Relaxed structures: Fd-3m ZrMo2(111) on I4/m Ti5Se4(100)

4 cells of ZrMo2(111) on 3 of Ti5Se4(100), with [1-21] along [010]; the film is strained by +3.9% and −2.6% in the plane and −0.5% along its normal. The learned potential PET-MAD placed the film on the substrate, for up to three pairs of terminations. DFT then relaxed up to 6 Å on each side of the interface, with the rest of the substrate held and the rest of the film rigid, and the same atoms of each slab alone.

The interface (48 Mo, 36 Se, 45 Ti and 24 Zr atoms), relaxed in r2SCAN+rVV10:
153
Lattice="0 9.658 0 -10.4541 0 0 0 0 40.32" pbc="T T F"
Se -8.715 4.248 6.674
Se -5.23 4.248 6.674
Se -1.746 4.248 6.674
Ti -6.974 5.902 7.597
Ti -3.489 5.902 7.597
Ti -0.004 5.902 7.597
Ti -6.973 3.107 8.203
Ti -3.488 3.107 8.203
Ti -0.003 3.107 8.203
Se -8.716 7.446 8.706
Se -5.232 7.446 8.706
Se -1.747 7.446 8.706
Ti -8.715 4.814 9.336
Ti -5.23 4.814 9.336
Ti -1.745 4.814 9.336
Se -8.716 2.139 9.839
Se -5.231 2.139 9.839
Se -1.746 2.139 9.839
Ti -6.974 6.719 10.533
Ti -3.489 6.719 10.533
Ti -0.004 6.719 10.533
Ti -6.973 3.562 11.165
Ti -3.488 3.562 11.165
Ti -0.003 3.562 11.165
Se -6.97 9.093 11.499
Se -3.486 9.093 11.499
Se -0.001 9.093 11.499
Se -8.717 5.388 11.932
Se -5.232 5.388 11.932
Se -1.747 5.388 11.932
Ti -8.711 1.233 12.248
Ti -5.227 1.233 12.248
Ti -1.742 1.233 12.248
Ti -8.712 7.787 12.875
Ti -5.227 7.787 12.875
Ti -1.742 7.787 12.875
Se -6.969 2.633 13.56
Se -3.485 2.633 13.56
Se 0 2.633 13.56
Ti -6.969 0 14.115
Ti -3.485 0 14.115
Ti 0 0 14.115
Se -6.969 7.025 14.67
Se -3.485 7.025 14.67
Se 0 7.025 14.67
Ti -8.712 1.871 15.355
Ti -5.227 1.871 15.355
Ti -1.742 1.871 15.355
Ti -8.717 8.419 15.938
Ti -5.213 8.435 15.971
Ti -1.736 8.413 15.97
Se -8.765 4.237 16.283
Se -5.205 4.254 16.366
Se -1.727 4.255 16.424
Se -6.978 0.537 16.702
Se -10.452 0.555 16.726
Se -3.477 0.567 16.729
Ti -7.013 5.994 17.037
Ti -10.429 6.069 17.084
Ti -3.405 6.073 17.108
Ti -7.033 2.911 17.646
Ti -3.465 2.947 17.755
Ti -0.02 2.893 17.763
Se -5.262 7.343 18.266
Se -8.659 7.51 18.296
Se -1.614 7.511 18.375
Ti -8.697 4.819 18.864
Ti -5.218 4.85 19.105
Ti -1.75 4.959 19.179
Se -5.324 2.108 19.318
Se -8.725 1.938 19.512
Se -1.772 2.241 19.687
Ti -10.188 7.065 20.239
Ti -7.022 7.12 20.214
Ti -2.427 7.843 20.729
Ti -7.013 3.416 20.753
Ti -10.276 3.526 20.766
Ti -3.825 3.175 20.924
Se -3.451 5.558 21.124
Se -4.897 8.629 21.16
Se -8.597 5.39 21.33
Zr -8.693 0.949 22.297
Zr -5.95 5.612 22.464
Zr -0.875 5.693 22.52
Zr -3.389 0.814 22.587
Mo -0.867 2.435 22.908
Mo -5.985 2.456 22.942
Mo -8.649 7.363 22.872
Mo -3.473 7.287 23.017
Zr -0.818 8.815 23.393
Zr -6.126 8.891 23.515
Zr -8.669 3.967 23.565
Zr -3.39 4.076 23.664
Mo -8.689 8.889 25.049
Mo -9.966 1.625 25.054
Mo -7.386 1.63 25.078
Mo -2.117 1.647 25.096
Mo -4.766 1.658 25.114
Mo -6.044 4.071 25.115
Mo -0.81 4.056 25.135
Mo -9.954 6.466 25.092
Mo -7.364 6.472 25.086
Mo -4.754 6.51 25.136
Mo -3.441 8.931 25.145
Mo -2.106 6.494 25.157
Zr -8.666 4.046 26.748
Zr -6.079 8.896 26.736
Zr -0.812 8.887 26.72
Zr -3.435 4.067 26.773
Mo -8.672 0.83 27.259
Mo -3.44 0.839 27.292
Mo -6.066 5.665 27.285
Mo -0.817 5.665 27.299
Zr -6.056 2.436 27.824
Zr -0.829 2.436 27.824
Zr -8.67 7.265 27.824
Zr -3.443 7.265 27.824
Mo -9.976 0.018 29.468
Mo -7.367 0.015 29.459
Mo -4.748 0.018 29.468
Mo -2.14 0.015 29.459
Mo -8.667 2.43 29.463
Mo -3.44 2.43 29.463
Mo -9.981 4.844 29.459
Mo -7.362 4.847 29.468
Mo -4.754 4.844 29.459
Mo -2.135 4.847 29.468
Mo -6.054 7.259 29.463
Mo -0.827 7.259 29.463
Zr -6.058 2.429 31.062
Zr -0.831 2.429 31.062
Zr -8.672 7.258 31.062
Zr -3.445 7.258 31.062
Mo -8.646 4.02 31.622
Mo -3.418 4.02 31.622
Mo -6.032 8.849 31.622
Mo -0.805 8.849 31.622
Zr -8.658 0.793 32.203
Zr -3.431 0.793 32.203
Zr -6.045 5.622 32.203
Zr -0.818 5.622 32.203
Mo -6.116 0.86 33.628
Mo -0.889 0.86 33.628
Mo -9.987 3.121 33.597
Mo -4.76 3.121 33.597
Mo -8.729 5.689 33.628
Mo -3.502 5.689 33.628
Mo -7.373 7.95 33.597
Mo -2.146 7.95 33.597
Mo -7.285 3.228 33.73
Mo -2.058 3.228 33.73
Mo -9.899 8.057 33.73
Mo -4.672 8.057 33.73

The strained slab of Fd-3m ZrMo2(111) alone (48 Mo and 24 Zr atoms), relaxed in r2SCAN+rVV10:
72
Lattice="0 9.658 0 -10.4541 0 0 0 0 25.6" pbc="T T F"
Zr -8.674 0.864 7.198
Zr -3.447 0.864 7.198
Zr -6.06 5.693 7.198
Zr -0.833 5.693 7.198
Mo -6.06 2.425 7.734
Mo -0.833 2.425 7.734
Mo -8.673 7.254 7.734
Mo -3.446 7.254 7.734
Zr -8.675 4.041 8.189
Zr -3.448 4.041 8.189
Zr -6.061 8.87 8.189
Zr -0.834 8.87 8.189
Mo -6.063 4.035 9.736
Mo -0.836 4.035 9.736
Mo -8.676 8.864 9.736
Mo -3.449 8.864 9.736
Mo -9.978 1.603 9.763
Mo -7.373 1.603 9.761
Mo -4.751 1.603 9.763
Mo -2.146 1.603 9.761
Mo -9.986 6.432 9.761
Mo -7.365 6.432 9.763
Mo -4.759 6.432 9.761
Mo -2.138 6.432 9.763
Zr -8.678 4.015 11.378
Zr -3.45 4.015 11.378
Zr -6.064 8.844 11.378
Zr -0.837 8.844 11.378
Mo -8.676 0.787 11.897
Mo -3.449 0.787 11.897
Mo -6.063 5.616 11.897
Mo -0.836 5.616 11.897
Zr -6.064 2.391 12.448
Zr -0.837 2.391 12.448
Zr -8.677 7.22 12.448
Zr -3.45 7.22 12.448
Mo -8.674 2.385 14.087
Mo -3.447 2.385 14.087
Mo -9.988 4.799 14.083
Mo -7.369 4.803 14.093
Mo -4.761 4.799 14.083
Mo -2.142 4.803 14.093
Mo -6.061 7.215 14.087
Mo -0.834 7.215 14.087
Mo -9.983 9.632 14.093
Mo -7.375 9.628 14.083
Mo -4.756 9.632 14.093
Mo -2.147 9.628 14.083
Zr -6.065 2.385 15.686
Zr -0.838 2.385 15.686
Zr -8.679 7.214 15.686
Zr -3.452 7.214 15.686
Mo -8.653 3.976 16.246
Mo -3.426 3.976 16.246
Mo -6.039 8.805 16.246
Mo -0.812 8.805 16.246
Zr -8.665 0.749 16.827
Zr -3.438 0.749 16.827
Zr -6.052 5.578 16.827
Zr -0.825 5.578 16.827
Mo -9.994 3.076 18.221
Mo -4.767 3.076 18.221
Mo -7.38 7.905 18.221
Mo -2.153 7.905 18.221
Mo -6.123 0.816 18.253
Mo -0.896 0.816 18.253
Mo -8.736 5.644 18.253
Mo -3.509 5.644 18.253
Mo -7.293 3.184 18.354
Mo -2.066 3.184 18.354
Mo -9.906 8.013 18.354
Mo -4.679 8.013 18.354

The interface (48 Mo, 36 Se, 45 Ti and 24 Zr atoms), relaxed in r2SCAN+rVV10:
153
Lattice="0 9.658 0 -10.4541 0 0 0 0 40.96" pbc="T T F"
Se -8.715 4.248 6.816
Se -5.23 4.248 6.816
Se -1.746 4.248 6.816
Ti -6.974 5.902 7.739
Ti -3.489 5.902 7.739
Ti -0.004 5.902 7.739
Ti -6.973 3.107 8.345
Ti -3.488 3.107 8.345
Ti -0.003 3.107 8.345
Se -8.716 7.446 8.848
Se -5.232 7.446 8.848
Se -1.747 7.446 8.848
Ti -8.715 4.814 9.478
Ti -5.23 4.814 9.478
Ti -1.745 4.814 9.478
Se -8.716 2.139 9.98
Se -5.231 2.139 9.98
Se -1.746 2.139 9.98
Ti -6.974 6.719 10.675
Ti -3.489 6.719 10.675
Ti -0.004 6.719 10.675
Ti -6.973 3.562 11.307
Ti -3.488 3.562 11.307
Ti -0.003 3.562 11.307
Se -6.97 9.093 11.641
Se -3.486 9.093 11.641
Se -0.001 9.093 11.641
Se -8.717 5.388 12.074
Se -5.232 5.388 12.074
Se -1.747 5.388 12.074
Ti -8.711 1.233 12.389
Ti -5.227 1.233 12.389
Ti -1.742 1.233 12.389
Ti -8.712 7.787 13.017
Ti -5.227 7.787 13.017
Ti -1.742 7.787 13.017
Se -6.969 2.633 13.702
Se -3.485 2.633 13.702
Se 0 2.633 13.702
Ti -6.969 0 14.257
Ti -3.485 0 14.257
Ti 0 0 14.257
Se -6.969 7.025 14.812
Se -3.485 7.025 14.812
Se 0 7.025 14.812
Ti -8.712 1.871 15.497
Ti -5.227 1.871 15.497
Ti -1.742 1.871 15.497
Ti -8.704 8.406 16.124
Ti -5.23 8.41 16.12
Ti -1.744 8.394 16.141
Se -1.75 4.285 16.443
Se -8.703 4.278 16.451
Se -5.214 4.281 16.47
Se 0 0.545 16.853
Se -6.966 0.562 16.864
Se -3.484 0.552 16.864
Ti -6.974 6.079 17.204
Ti -3.469 6.128 17.248
Ti -0.001 6.13 17.246
Ti -10.448 2.938 17.802
Ti -6.946 2.926 17.85
Ti -3.496 2.942 17.864
Se -8.632 7.499 18.536
Se -5.294 7.488 18.523
Se -1.746 7.544 18.599
Ti -1.74 4.843 19.014
Ti -8.748 4.836 19.051
Ti -5.19 4.834 19.086
Se -8.747 2.169 19.581
Se -1.709 2.19 19.574
Se -5.181 2.208 19.704
Ti -6.928 6.63 20.424
Ti -3.739 6.915 20.387
Ti -10.242 6.986 20.367
Ti -7.049 3.483 20.916
Ti -0.021 3.487 21.058
Ti -3.226 3.409 21.231
Se -1.731 5.662 21.327
Se -5.116 5.13 21.646
Se -8.82 5.264 21.577
Mo -5.717 7.196 23.026
Mo -9.687 9.432 23.025
Mo -4.42 9.364 23.015
Mo -0.581 2.036 23.148
Mo -8.467 2.119 23.132
Mo -5.739 2.069 23.111
Mo -3.067 7.085 23.132
Mo -0.503 7.11 23.121
Mo -8.307 7.245 23.051
Mo -7.044 4.722 23.319
Mo -3.214 1.974 23.366
Mo -1.782 4.493 23.454
Zr -7.056 9.483 24.638
Zr -9.658 4.629 24.683
Zr -4.408 4.612 24.687
Zr -1.803 9.375 24.703
Mo -7.04 3.013 25.221
Mo -9.634 7.878 25.297
Mo -4.441 7.865 25.29
Mo -1.811 2.953 25.406
Zr -9.636 1.394 25.79
Zr -4.464 1.376 25.83
Zr -7.034 6.271 25.768
Zr -1.806 6.252 25.847
Mo -7.051 1.446 27.433
Mo -8.34 3.853 27.427
Mo -5.74 3.853 27.426
Mo -9.639 6.259 27.428
Mo -4.434 6.258 27.426
Mo -8.332 8.684 27.441
Mo -5.749 8.679 27.439
Mo -1.814 1.413 27.46
Mo -3.134 3.846 27.478
Mo -0.49 3.85 27.472
Mo -3.117 8.668 27.457
Mo -0.501 8.677 27.457
Zr -9.653 1.442 29.084
Zr -4.426 1.442 29.084
Zr -7.039 6.271 29.084
Zr -1.812 6.271 29.084
Mo -9.652 4.669 29.628
Mo -4.425 4.669 29.628
Mo -7.038 9.498 29.628
Mo -1.811 9.498 29.628
Zr -7.037 3.072 30.157
Zr -1.81 3.072 30.157
Zr -9.65 7.901 30.157
Zr -4.423 7.901 30.157
Mo -8.34 0.673 31.77
Mo -5.73 0.673 31.769
Mo -3.113 0.673 31.77
Mo -0.503 0.673 31.769
Mo -9.65 3.094 31.792
Mo -4.423 3.094 31.792
Mo -8.343 5.502 31.769
Mo -5.726 5.503 31.77
Mo -3.116 5.502 31.769
Mo -0.499 5.503 31.77
Mo -7.036 7.923 31.792
Mo -1.809 7.923 31.792
Zr -7.035 3.113 33.36
Zr -1.808 3.113 33.36
Zr -9.648 7.942 33.36
Zr -4.421 7.942 33.36
Mo -9.657 1.576 33.818
Mo -4.43 1.576 33.818
Mo -7.044 6.405 33.818
Mo -1.817 6.405 33.818
Zr -9.652 4.774 34.283
Zr -4.425 4.774 34.283
Zr -7.038 9.603 34.283
Zr -1.811 9.603 34.283

The strained slab of Fd-3m ZrMo2(111) alone (48 Mo and 24 Zr atoms), relaxed in r2SCAN+rVV10:
72
Lattice="0 9.658 0 -10.4541 0 0 0 0 25.6" pbc="T T F"
Mo -8.421 2.11 7.247
Mo -3.306 2.107 7.207
Mo -2.91 6.913 7.212
Mo -8.242 6.98 7.248
Mo -7.137 4.761 7.331
Mo -9.526 9.605 7.319
Mo -5.68 2.232 7.379
Mo -0.556 2.218 7.385
Mo -1.936 4.659 7.358
Mo -5.681 7 7.368
Mo -0.472 7.086 7.383
Mo -4.27 9.416 7.373
Zr -9.684 4.647 8.767
Zr -4.441 4.64 8.78
Zr -6.972 9.471 8.762
Zr -1.766 9.475 8.776
Mo -1.817 3.045 9.372
Mo -7.053 3.058 9.354
Mo -9.605 7.892 9.374
Mo -4.391 7.865 9.375
Zr -9.628 1.448 9.924
Zr -4.403 1.444 9.924
Zr -7.037 6.276 9.925
Zr -1.797 6.276 9.927
Mo -7.017 1.462 11.541
Mo -1.797 1.455 11.544
Mo -8.333 3.874 11.537
Mo -5.714 3.881 11.546
Mo -3.105 3.868 11.54
Mo -9.639 6.288 11.546
Mo -4.409 6.282 11.544
Mo -8.322 8.707 11.539
Mo -3.099 8.695 11.541
Mo -0.491 8.713 11.55
Mo -0.48 3.884 11.556
Mo -5.724 8.711 11.555
Zr -9.636 1.471 13.193
Zr -4.409 1.471 13.193
Zr -7.022 6.3 13.193
Zr -1.795 6.3 13.193
Mo -9.635 4.697 13.737
Mo -4.408 4.697 13.737
Mo -7.021 9.526 13.737
Mo -1.794 9.526 13.737
Zr -7.02 3.101 14.266
Zr -1.793 3.101 14.266
Zr -9.633 7.93 14.266
Zr -4.406 7.93 14.266
Mo -8.323 0.702 15.879
Mo -5.713 0.702 15.878
Mo -3.096 0.702 15.879
Mo -0.486 0.702 15.878
Mo -9.633 3.122 15.901
Mo -4.406 3.122 15.901
Mo -8.326 5.531 15.878
Mo -5.709 5.531 15.879
Mo -3.099 5.531 15.878
Mo -0.482 5.531 15.879
Mo -7.019 7.951 15.901
Mo -1.792 7.951 15.901
Zr -7.018 3.141 17.469
Zr -1.791 3.141 17.469
Zr -9.631 7.97 17.469
Zr -4.404 7.97 17.469
Mo -9.64 1.605 17.927
Mo -4.413 1.605 17.927
Mo -7.027 6.434 17.927
Mo -1.8 6.434 17.927
Zr -9.635 4.802 18.392
Zr -4.408 4.802 18.392
Zr -7.021 9.631 18.392
Zr -1.794 9.631 18.392

The interface (48 Mo, 36 Se, 45 Ti and 24 Zr atoms), relaxed in r2SCAN+rVV10:
153
Lattice="0 9.658 0 -10.4541 0 0 0 0 40.96" pbc="T T F"
Se -8.715 4.248 6.74
Se -5.23 4.248 6.74
Se -1.746 4.248 6.74
Ti -6.974 5.902 7.663
Ti -3.489 5.902 7.663
Ti -0.004 5.902 7.663
Ti -6.973 3.107 8.269
Ti -3.488 3.107 8.269
Ti -0.003 3.107 8.269
Se -8.716 7.446 8.772
Se -5.232 7.446 8.772
Se -1.747 7.446 8.772
Ti -8.715 4.814 9.402
Ti -5.23 4.814 9.402
Ti -1.745 4.814 9.402
Se -8.716 2.139 9.905
Se -5.231 2.139 9.905
Se -1.746 2.139 9.905
Ti -6.974 6.719 10.598
Ti -3.489 6.719 10.598
Ti -0.004 6.719 10.598
Ti -6.973 3.562 11.231
Ti -3.488 3.562 11.231
Ti -0.003 3.562 11.231
Se -6.97 9.093 11.565
Se -3.486 9.093 11.565
Se -0.001 9.093 11.565
Se -8.717 5.388 11.998
Se -5.232 5.388 11.998
Se -1.747 5.388 11.998
Ti -8.711 1.233 12.313
Ti -5.227 1.233 12.313
Ti -1.742 1.233 12.313
Ti -8.712 7.787 12.941
Ti -5.227 7.787 12.941
Ti -1.742 7.787 12.941
Se -6.969 2.633 13.626
Se -3.485 2.633 13.626
Se 0 2.633 13.626
Ti -6.969 0 14.181
Ti -3.485 0 14.181
Ti 0 0 14.181
Se -6.969 7.025 14.736
Se -3.485 7.025 14.736
Se 0 7.025 14.736
Ti -8.712 1.871 15.421
Ti -5.227 1.871 15.421
Ti -1.742 1.871 15.421
Ti -8.71 8.414 16.026
Ti -1.745 8.413 16.027
Ti -5.227 8.39 16.074
Se -5.227 4.238 16.439
Se -8.7 4.255 16.385
Se -1.755 4.254 16.388
Se -6.976 0.554 16.801
Se -3.479 0.555 16.802
Se 0 0.559 16.805
Ti -6.892 6.089 17.136
Ti -3.562 6.088 17.137
Ti 0 6.058 17.093
Ti -6.985 2.931 17.818
Ti -3.47 2.931 17.821
Ti -0.001 2.929 17.828
Se -8.694 7.467 18.385
Se -1.761 7.466 18.386
Se -5.226 7.518 18.562
Ti -8.629 4.752 18.977
Ti -1.826 4.751 18.981
Ti -5.229 4.827 19.092
Se -5.231 2.177 19.614
Se -8.72 2.157 19.701
Se -1.735 2.159 19.705
Ti 0 6.4 19.884
Ti -7.07 6.671 20.18
Ti -3.384 6.666 20.182
Ti -6.885 3.57 21.001
Ti -3.579 3.563 21.006
Ti -10.448 3.464 21.242
Se -8.7 5.369 21.5
Se -1.752 5.367 21.507
Se -5.227 5.482 21.776
Zr -5.222 8.248 21.887
Zr -8.104 1.385 22.316
Zr -2.322 1.388 22.322
Zr -10.445 7.112 22.537
Mo -5.211 1.79 23.668
Mo -6.485 4.048 23.719
Mo -3.927 4.06 23.724
Mo -9.083 4.154 23.72
Mo -1.341 4.157 23.724
Mo -7.746 6.688 23.685
Mo -2.677 6.696 23.693
Mo -10.438 1.874 23.872
Mo -9.072 9.028 24.015
Mo -1.353 9.029 24.025
Mo -6.569 9.066 23.965
Mo -3.861 9.072 23.96
Zr -5.213 6.622 25.335
Zr -7.828 1.835 25.444
Zr -2.598 1.836 25.448
Zr -10.439 6.572 25.462
Mo -7.815 5.032 25.925
Mo -2.61 5.034 25.928
Mo -10.438 0.209 26.05
Mo -5.213 0.236 26.027
Zr -5.214 3.451 26.438
Zr -10.439 3.456 26.51
Zr -7.808 8.21 26.557
Zr -2.618 8.212 26.56
Mo -9.133 1.016 28.142
Mo -6.519 1.015 28.143
Mo -3.906 1.016 28.142
Mo -1.292 1.015 28.143
Mo -7.826 3.431 28.144
Mo -2.599 3.431 28.144
Mo -9.133 5.844 28.143
Mo -6.52 5.845 28.142
Mo -3.906 5.844 28.143
Mo -1.292 5.845 28.142
Mo -10.439 8.26 28.144
Mo -5.212 8.26 28.144
Zr -10.437 3.433 29.765
Zr -5.21 3.433 29.765
Zr -7.824 8.262 29.765
Zr -2.597 8.262 29.765
Mo -7.824 1.842 30.325
Mo -2.597 1.842 30.325
Mo -10.437 6.671 30.325
Mo -5.21 6.671 30.325
Zr -10.437 0.229 30.857
Zr -5.21 0.229 30.857
Zr -7.824 5.058 30.857
Zr -2.597 5.058 30.857
Mo -7.821 0.253 32.474
Mo -2.594 0.253 32.474
Mo -9.114 2.648 32.489
Mo -6.526 2.646 32.484
Mo -3.887 2.648 32.489
Mo -1.299 2.646 32.484
Mo -10.434 5.082 32.474
Mo -5.207 5.082 32.474
Mo -9.14 7.475 32.484
Mo -6.501 7.477 32.489
Mo -3.913 7.475 32.484
Mo -1.274 7.477 32.489
Zr -10.432 0.229 33.955
Zr -5.205 0.229 33.955
Zr -7.818 5.058 33.955
Zr -2.591 5.058 33.955
Mo -10.442 3.52 34.372
Mo -5.215 3.52 34.372
Mo -7.828 8.348 34.372
Mo -2.601 8.348 34.372

The strained slab of Fd-3m ZrMo2(111) alone (48 Mo and 24 Zr atoms), relaxed in r2SCAN+rVV10:
72
Lattice="0 9.658 0 -10.4541 0 0 0 0 25.6" pbc="T T F"
Zr -7.847 1.553 6.845
Zr -2.629 1.555 6.842
Zr -10.393 6.385 6.841
Zr -5.176 6.382 6.845
Mo -10.436 1.655 8.231
Mo -5.209 1.653 8.231
Mo -9.167 4.01 8.238
Mo -6.479 4.01 8.224
Mo -3.936 4.005 8.235
Mo -1.259 4.014 8.222
Mo -7.816 6.483 8.23
Mo -2.59 6.484 8.23
Mo -9.09 8.833 8.234
Mo -6.544 8.839 8.225
Mo -3.857 8.837 8.237
Mo -1.311 8.844 8.222
Zr -7.818 1.637 9.857
Zr -2.59 1.639 9.858
Zr -10.435 6.468 9.858
Zr -5.207 6.465 9.857
Mo -10.433 0.033 10.389
Mo -5.206 0.031 10.384
Mo -7.819 4.86 10.384
Mo -2.592 4.861 10.388
Zr -10.432 3.267 10.922
Zr -5.204 3.266 10.924
Zr -7.821 8.095 10.923
Zr -2.592 8.096 10.923
Mo -9.126 0.855 12.557
Mo -6.512 0.854 12.559
Mo -3.898 0.855 12.557
Mo -1.285 0.854 12.559
Mo -7.818 3.269 12.559
Mo -2.591 3.269 12.559
Mo -9.125 5.683 12.559
Mo -6.512 5.684 12.557
Mo -3.898 5.683 12.559
Mo -1.285 5.684 12.557
Mo -10.432 8.098 12.559
Mo -5.205 8.098 12.559
Zr -10.43 3.272 14.18
Zr -5.203 3.272 14.18
Zr -7.816 8.101 14.18
Zr -2.589 8.101 14.18
Mo -7.816 1.68 14.741
Mo -2.589 1.68 14.741
Mo -10.43 6.509 14.741
Mo -5.203 6.509 14.741
Zr -10.43 0.067 15.272
Zr -5.203 0.067 15.272
Zr -7.816 4.896 15.272
Zr -2.589 4.896 15.272
Mo -7.814 0.092 16.889
Mo -2.587 0.092 16.889
Mo -9.107 2.487 16.904
Mo -6.519 2.485 16.899
Mo -3.88 2.487 16.904
Mo -1.292 2.485 16.899
Mo -10.427 4.921 16.889
Mo -5.2 4.921 16.889
Mo -9.132 7.314 16.899
Mo -6.493 7.316 16.904
Mo -3.905 7.314 16.899
Mo -1.266 7.316 16.904
Zr -10.424 0.067 18.371
Zr -5.197 0.067 18.371
Zr -7.811 4.896 18.371
Zr -2.584 4.896 18.371
Mo -10.434 3.358 18.787
Mo -5.207 3.358 18.787
Mo -7.821 8.187 18.787
Mo -2.594 8.187 18.787
